Relaxed structures from a DFT study of CH3C(CH3)N adsorbed on N/Ti-terminated TiN(100)

They can include metastable forms and reference structures, such as a clean host or a free molecule. Learned potentials proposed many of the starting structures, and made any amorphous part.

A slab (C3H6N49Ti48), relaxed in rev-vdW-DF2 with the first 48 atoms held:
106
Lattice="10.7848 0 0 -4.148 9.9552 0 0 0 25" pbc="T T F"
N 0.01 0 6
Ti 2.084 0.415 6
N 4.158 0.83 6
Ti 6.232 1.244 6
N 8.306 1.659 6
Ti -0.405 2.074 6
N 1.669 2.489 6
Ti 3.743 2.904 6
N 5.817 3.318 6
Ti 7.891 3.733 6
N -0.82 4.148 6
Ti 1.254 4.563 6
N 3.328 4.978 6
Ti 5.402 5.392 6
N 7.476 5.807 6
Ti -1.234 6.222 6
N 0.84 6.637 6
Ti 2.914 7.052 6
N 4.988 7.466 6
Ti 7.062 7.881 6
N -1.649 8.296 6
Ti 0.425 8.711 6
N 2.499 9.126 6
Ti 4.573 9.54 6
Ti 0.01 0 8.115
N 2.084 0.415 8.115
Ti 4.158 0.83 8.115
N 6.232 1.244 8.115
Ti 8.306 1.659 8.115
N -0.405 2.074 8.115
Ti 1.669 2.489 8.115
N 3.743 2.904 8.115
Ti 5.817 3.318 8.115
N 7.891 3.733 8.115
Ti -0.82 4.148 8.115
N 1.254 4.563 8.115
Ti 3.328 4.978 8.115
N 5.402 5.392 8.115
Ti 7.476 5.807 8.115
N -1.234 6.222 8.115
Ti 0.84 6.637 8.115
N 2.914 7.052 8.115
Ti 4.988 7.466 8.115
N 7.062 7.881 8.115
Ti -1.649 8.296 8.115
N 0.425 8.711 8.115
Ti 2.499 9.126 8.115
N 4.573 9.54 8.115
N 0.01 0 10.243
Ti 2.08 0.406 10.224
N 4.158 0.833 10.243
Ti 6.237 1.257 10.218
N 8.306 1.661 10.24
Ti -0.411 2.07 10.223
N 1.669 2.489 10.245
Ti 3.742 2.936 10.214
N 5.814 3.322 10.244
Ti 7.884 3.728 10.221
N -0.812 4.15 10.245
Ti 1.298 4.577 10.232
Ti 5.359 5.379 10.232
N 7.469 5.805 10.245
Ti -1.227 6.227 10.22
N 0.842 6.634 10.244
Ti 2.915 7.021 10.212
N 4.988 7.467 10.246
Ti 7.068 7.886 10.222
N -1.649 8.294 10.24
Ti 0.42 8.697 10.218
N 2.499 9.122 10.244
Ti 4.577 9.549 10.224
N 3.328 4.978 10.268
Ti 0.01 0 12.238
Ti 4.158 0.817 12.225
Ti 8.305 1.662 12.236
Ti 1.673 2.486 12.235
Ti 5.814 3.316 12.237
Ti -0.822 4.147 12.232
Ti 7.479 5.809 12.232
Ti 0.844 6.64 12.238
Ti 4.982 7.469 12.237
Ti -1.649 8.293 12.236
Ti 2.499 9.137 12.227
N 3.747 2.872 12.329
N 2.91 7.081 12.33
N 2.086 0.415 12.39
N 6.229 1.244 12.388
N -0.404 2.076 12.387
N 7.892 3.736 12.385
N 1.243 4.559 12.379
N 5.413 5.397 12.38
N -1.235 6.22 12.385
N 7.061 7.88 12.386
N 0.428 8.711 12.387
N 4.571 9.54 12.39
Ti 3.328 4.98 12.572
N 3.332 4.925 14.475
H 3.787 2.531 15.29
C 3.377 4.612 15.699
C 3.639 3.188 16.156
H 2.988 6.622 16.38
H 2.795 2.812 16.758
H 4.532 3.144 16.802
C 3.169 5.628 16.804
H 2.313 5.341 17.437
H 4.051 5.668 17.465

A slab (C3H6N49Ti48), relaxed in rev-vdW-DF2 with the first 48 atoms held:
106
Lattice="10.7848 0 0 -4.148 9.9552 0 0 0 25" pbc="T T F"
N 0.01 0 6
Ti 2.084 0.415 6
N 4.158 0.83 6
Ti 6.232 1.244 6
N 8.306 1.659 6
Ti -0.405 2.074 6
N 1.669 2.489 6
Ti 3.743 2.904 6
N 5.817 3.318 6
Ti 7.891 3.733 6
N -0.82 4.148 6
Ti 1.254 4.563 6
N 3.328 4.978 6
Ti 5.402 5.392 6
N 7.476 5.807 6
Ti -1.234 6.222 6
N 0.84 6.637 6
Ti 2.914 7.052 6
N 4.988 7.466 6
Ti 7.062 7.881 6
N -1.649 8.296 6
Ti 0.425 8.711 6
N 2.499 9.126 6
Ti 4.573 9.54 6
Ti 0.01 0 8.115
N 2.084 0.415 8.115
Ti 4.158 0.83 8.115
N 6.232 1.244 8.115
Ti 8.306 1.659 8.115
N -0.405 2.074 8.115
Ti 1.669 2.489 8.115
N 3.743 2.904 8.115
Ti 5.817 3.318 8.115
N 7.891 3.733 8.115
Ti -0.82 4.148 8.115
N 1.254 4.563 8.115
Ti 3.328 4.978 8.115
N 5.402 5.392 8.115
Ti 7.476 5.807 8.115
N -1.234 6.222 8.115
Ti 0.84 6.637 8.115
N 2.914 7.052 8.115
Ti 4.988 7.466 8.115
N 7.062 7.881 8.115
Ti -1.649 8.296 8.115
N 0.425 8.711 8.115
Ti 2.499 9.126 8.115
N 4.573 9.54 8.115
N 0.009 0.008 10.245
Ti 2.086 0.423 10.22
N 4.156 0.829 10.24
Ti 6.226 1.237 10.224
N 8.306 1.659 10.245
Ti -0.408 2.12 10.232
N 1.666 2.49 10.244
Ti 3.733 2.894 10.218
N 5.821 3.32 10.243
Ti 7.922 3.745 10.214
Ti 1.226 4.552 10.212
N 3.325 4.976 10.244
Ti 5.413 5.402 10.218
N 7.481 5.806 10.244
Ti -1.23 6.177 10.232
N 0.84 6.637 10.246
Ti 2.92 7.059 10.224
N 4.99 7.467 10.24
Ti 7.06 7.873 10.221
N -1.648 8.288 10.245
Ti 0.426 8.719 10.222
N 2.499 9.126 10.243
Ti 4.572 9.533 10.223
N -0.819 4.148 10.268
Ti 4.155 0.829 12.236
Ti 8.302 1.662 12.235
Ti 1.67 2.494 12.238
Ti 5.805 3.314 12.226
Ti 3.339 4.982 12.227
Ti 7.475 5.803 12.237
Ti 0.844 6.633 12.236
Ti 4.99 7.467 12.236
Ti -1.649 8.299 12.232
Ti 2.499 9.126 12.238
Ti -4.138 9.953 12.232
N 7.86 3.725 12.329
N 1.284 4.571 12.329
N 2.083 0.413 12.385
N 6.232 1.246 12.391
N -0.403 2.062 12.379
N 3.743 2.906 12.387
N 5.404 5.39 12.388
N -1.235 6.234 12.38
N 2.914 7.05 12.39
N 7.064 7.883 12.385
N 0.424 8.71 12.387
N 4.574 9.542 12.387
Ti -0.817 4.149 12.572
N -0.86 4.137 14.474
H 7.586 3.566 15.372
C -1.126 4.068 15.707
C 8.272 3.719 16.215
H 0.887 4.558 16.315
H 8.303 2.804 16.829
C -0.081 4.327 16.775
H 7.88 4.522 16.861
H 0.028 3.447 17.432
H -0.388 5.167 17.421

A slab (C3H6N49Ti48), relaxed in rev-vdW-DF2 with the first 48 atoms held:
106
Lattice="10.7848 0 0 -4.148 9.9552 0 0 0 25" pbc="T T F"
N 0.01 0 6
Ti 2.084 0.415 6
N 4.158 0.83 6
Ti 6.232 1.244 6
N 8.306 1.659 6
Ti -0.405 2.074 6
N 1.669 2.489 6
Ti 3.743 2.904 6
N 5.817 3.318 6
Ti 7.891 3.733 6
N -0.82 4.148 6
Ti 1.254 4.563 6
N 3.328 4.978 6
Ti 5.402 5.392 6
N 7.476 5.807 6
Ti -1.234 6.222 6
N 0.84 6.637 6
Ti 2.914 7.052 6
N 4.988 7.466 6
Ti 7.062 7.881 6
N -1.649 8.296 6
Ti 0.425 8.711 6
N 2.499 9.126 6
Ti 4.573 9.54 6
Ti 0.01 0 8.115
N 2.084 0.415 8.115
Ti 4.158 0.83 8.115
N 6.232 1.244 8.115
Ti 8.306 1.659 8.115
N -0.405 2.074 8.115
Ti 1.669 2.489 8.115
N 3.743 2.904 8.115
Ti 5.817 3.318 8.115
N 7.891 3.733 8.115
Ti -0.82 4.148 8.115
N 1.254 4.563 8.115
Ti 3.328 4.978 8.115
N 5.402 5.392 8.115
Ti 7.476 5.807 8.115
N -1.234 6.222 8.115
Ti 0.84 6.637 8.115
N 2.914 7.052 8.115
Ti 4.988 7.466 8.115
N 7.062 7.881 8.115
Ti -1.649 8.296 8.115
N 0.425 8.711 8.115
Ti 2.499 9.126 8.115
N 4.573 9.54 8.115
N 0.01 0 10.243
Ti 2.08 0.406 10.224
N 4.158 0.833 10.243
Ti 6.237 1.258 10.219
N 8.306 1.661 10.24
Ti -0.411 2.07 10.223
N 1.669 2.489 10.245
Ti 3.742 2.936 10.214
N 5.814 3.322 10.244
Ti 7.884 3.728 10.221
N -0.812 4.15 10.245
Ti 1.298 4.577 10.232
Ti 5.359 5.379 10.232
N 7.469 5.805 10.245
Ti -1.227 6.227 10.221
N 0.842 6.634 10.244
Ti 2.914 7.021 10.212
N 4.988 7.467 10.246
Ti 7.068 7.886 10.222
N -1.649 8.294 10.24
Ti 0.42 8.697 10.218
N 2.499 9.122 10.244
Ti 4.577 9.549 10.224
N 3.328 4.978 10.268
Ti 0.01 0 12.238
Ti 4.158 0.817 12.225
Ti 8.305 1.662 12.236
Ti 1.673 2.486 12.235
Ti 5.814 3.316 12.237
Ti -0.822 4.147 12.232
Ti 7.478 5.809 12.232
Ti 0.844 6.64 12.238
Ti 4.982 7.469 12.237
Ti -1.649 8.293 12.236
Ti 2.499 9.137 12.227
N 3.747 2.872 12.329
N 2.91 7.081 12.33
N 2.086 0.415 12.39
N 6.229 1.244 12.388
N -0.404 2.076 12.387
N 7.892 3.736 12.385
N 1.243 4.559 12.379
N 5.413 5.397 12.38
N -1.236 6.22 12.385
N 7.061 7.88 12.387
N 0.428 8.711 12.387
N 4.571 9.54 12.39
Ti 3.328 4.981 12.572
N 3.333 4.928 14.475
H 3.807 2.545 15.312
C 3.386 4.628 15.701
C 3.67 3.213 16.172
H 2.972 6.64 16.363
H 2.843 2.837 16.797
H 4.577 3.188 16.8
C 3.169 5.652 16.797
H 2.32 5.36 17.437
H 4.053 5.712 17.453

A slab (C3H6N49Ti48), relaxed in rev-vdW-DF2 with the first 48 atoms held:
106
Lattice="10.7848 0 0 -4.148 9.9552 0 0 0 25" pbc="T T F"
N 0.01 0 6
Ti 2.084 0.415 6
N 4.158 0.83 6
Ti 6.232 1.244 6
N 8.306 1.659 6
Ti -0.405 2.074 6
N 1.669 2.489 6
Ti 3.743 2.904 6
N 5.817 3.318 6
Ti 7.891 3.733 6
N -0.82 4.148 6
Ti 1.254 4.563 6
N 3.328 4.978 6
Ti 5.402 5.392 6
N 7.476 5.807 6
Ti -1.234 6.222 6
N 0.84 6.637 6
Ti 2.914 7.052 6
N 4.988 7.466 6
Ti 7.062 7.881 6
N -1.649 8.296 6
Ti 0.425 8.711 6
N 2.499 9.126 6
Ti 4.573 9.54 6
Ti 0.01 0 8.115
N 2.084 0.415 8.115
Ti 4.158 0.83 8.115
N 6.232 1.244 8.115
Ti 8.306 1.659 8.115
N -0.405 2.074 8.115
Ti 1.669 2.489 8.115
N 3.743 2.904 8.115
Ti 5.817 3.318 8.115
N 7.891 3.733 8.115
Ti -0.82 4.148 8.115
N 1.254 4.563 8.115
Ti 3.328 4.978 8.115
N 5.402 5.392 8.115
Ti 7.476 5.807 8.115
N -1.234 6.222 8.115
Ti 0.84 6.637 8.115
N 2.914 7.052 8.115
Ti 4.988 7.466 8.115
N 7.062 7.881 8.115
Ti -1.649 8.296 8.115
N 0.425 8.711 8.115
Ti 2.499 9.126 8.115
N 4.573 9.54 8.115
N 0.01 0 10.243
Ti 2.08 0.407 10.224
N 4.158 0.833 10.243
Ti 6.237 1.258 10.218
N 8.306 1.661 10.24
Ti -0.411 2.07 10.223
N 1.669 2.489 10.245
Ti 3.742 2.936 10.214
N 5.814 3.322 10.244
Ti 7.884 3.728 10.221
N -0.812 4.15 10.245
Ti 1.298 4.577 10.232
Ti 5.359 5.379 10.232
N 7.468 5.805 10.245
Ti -1.228 6.227 10.221
N 0.842 6.634 10.244
Ti 2.914 7.021 10.212
N 4.988 7.467 10.246
Ti 7.068 7.886 10.222
N -1.649 8.294 10.24
Ti 0.42 8.697 10.218
N 2.499 9.122 10.244
Ti 4.577 9.549 10.224
N 3.328 4.978 10.268
Ti 0.01 0 12.238
Ti 4.158 0.817 12.225
Ti 8.306 1.662 12.236
Ti 1.673 2.487 12.235
Ti 5.814 3.316 12.237
Ti -0.822 4.147 12.232
Ti 7.478 5.809 12.232
Ti 0.844 6.64 12.238
Ti 4.982 7.469 12.237
Ti -1.649 8.293 12.236
Ti 2.499 9.137 12.227
N 3.747 2.872 12.329
N 2.91 7.082 12.329
N 2.086 0.415 12.391
N 6.229 1.244 12.388
N -0.404 2.076 12.387
N 7.892 3.736 12.385
N 1.242 4.559 12.379
N 5.413 5.397 12.38
N -1.235 6.22 12.385
N 7.061 7.88 12.387
N 0.428 8.711 12.387
N 4.571 9.54 12.39
Ti 3.328 4.981 12.572
N 3.326 4.931 14.475
H 3.729 2.544 15.336
C 3.356 4.639 15.704
C 3.589 3.22 16.189
H 2.994 6.669 16.343
H 2.734 2.872 16.792
H 4.477 3.172 16.841
C 3.16 5.68 16.788
H 2.299 5.418 17.425
H 4.042 5.722 17.449

A slab (C3H6N49Ti48), relaxed in rev-vdW-DF2 with the first 48 atoms held:
106
Lattice="10.7848 0 0 -4.148 9.9552 0 0 0 25" pbc="T T F"
N 0.01 0 6
Ti 2.084 0.415 6
N 4.158 0.83 6
Ti 6.232 1.244 6
N 8.306 1.659 6
Ti -0.405 2.074 6
N 1.669 2.489 6
Ti 3.743 2.904 6
N 5.817 3.318 6
Ti 7.891 3.733 6
N -0.82 4.148 6
Ti 1.254 4.563 6
N 3.328 4.978 6
Ti 5.402 5.392 6
N 7.476 5.807 6
Ti -1.234 6.222 6
N 0.84 6.637 6
Ti 2.914 7.052 6
N 4.988 7.466 6
Ti 7.062 7.881 6
N -1.649 8.296 6
Ti 0.425 8.711 6
N 2.499 9.126 6
Ti 4.573 9.54 6
Ti 0.01 0 8.115
N 2.084 0.415 8.115
Ti 4.158 0.83 8.115
N 6.232 1.244 8.115
Ti 8.306 1.659 8.115
N -0.405 2.074 8.115
Ti 1.669 2.489 8.115
N 3.743 2.904 8.115
Ti 5.817 3.318 8.115
N 7.891 3.733 8.115
Ti -0.82 4.148 8.115
N 1.254 4.563 8.115
Ti 3.328 4.978 8.115
N 5.402 5.392 8.115
Ti 7.476 5.807 8.115
N -1.234 6.222 8.115
Ti 0.84 6.637 8.115
N 2.914 7.052 8.115
Ti 4.988 7.466 8.115
N 7.062 7.881 8.115
Ti -1.649 8.296 8.115
N 0.425 8.711 8.115
Ti 2.499 9.126 8.115
N 4.573 9.54 8.115
N 0.01 0 10.245
Ti 2.08 0.461 10.232
N 4.154 0.831 10.244
Ti 6.221 1.235 10.218
N 8.309 1.661 10.243
Ti -0.374 2.085 10.214
Ti 3.715 2.893 10.212
N 5.814 3.317 10.244
Ti 7.902 3.743 10.218
N -0.815 4.147 10.244
Ti 1.259 4.518 10.232
N 3.329 4.978 10.246
Ti 5.409 5.4 10.224
N 7.479 5.808 10.24
Ti -1.236 6.213 10.221
N 0.841 6.629 10.245
Ti 2.915 7.059 10.222
N 4.988 7.466 10.243
Ti 7.06 7.874 10.223
N -1.65 8.304 10.245
Ti 0.427 8.72 10.22
N 2.497 9.125 10.24
Ti 4.567 9.533 10.224
N 1.67 2.489 10.268
Ti 0.006 0.003 12.235
Ti 4.159 0.835 12.238
Ti 8.294 1.655 12.226
Ti 5.828 3.323 12.227
Ti -0.821 4.144 12.237
Ti 3.333 4.974 12.236
Ti 7.479 5.808 12.236
Ti 0.84 6.639 12.232
Ti 4.988 7.466 12.238
Ti -1.649 8.293 12.232
Ti 2.496 9.125 12.236
N -0.435 2.066 12.329
N 3.772 2.912 12.329
N 2.085 0.404 12.38
N 6.231 1.247 12.387
N 7.892 3.73 12.388
N 1.254 4.575 12.378
N 5.403 5.391 12.39
N -1.232 6.224 12.385
N 2.913 7.051 12.387
N 7.063 7.883 12.387
N 0.423 8.709 12.385
N 4.573 9.542 12.39
Ti 1.672 2.49 12.572
N 1.625 2.496 14.475
H -0.733 1.989 15.361
C 1.345 2.466 15.706
C -0.057 2.168 16.206
H 3.359 2.934 16.326
C 2.382 2.729 16.78
H -0.442 3.009 16.807
H -0.055 1.284 16.865
H 2.084 3.588 17.404
H 2.469 1.862 17.456
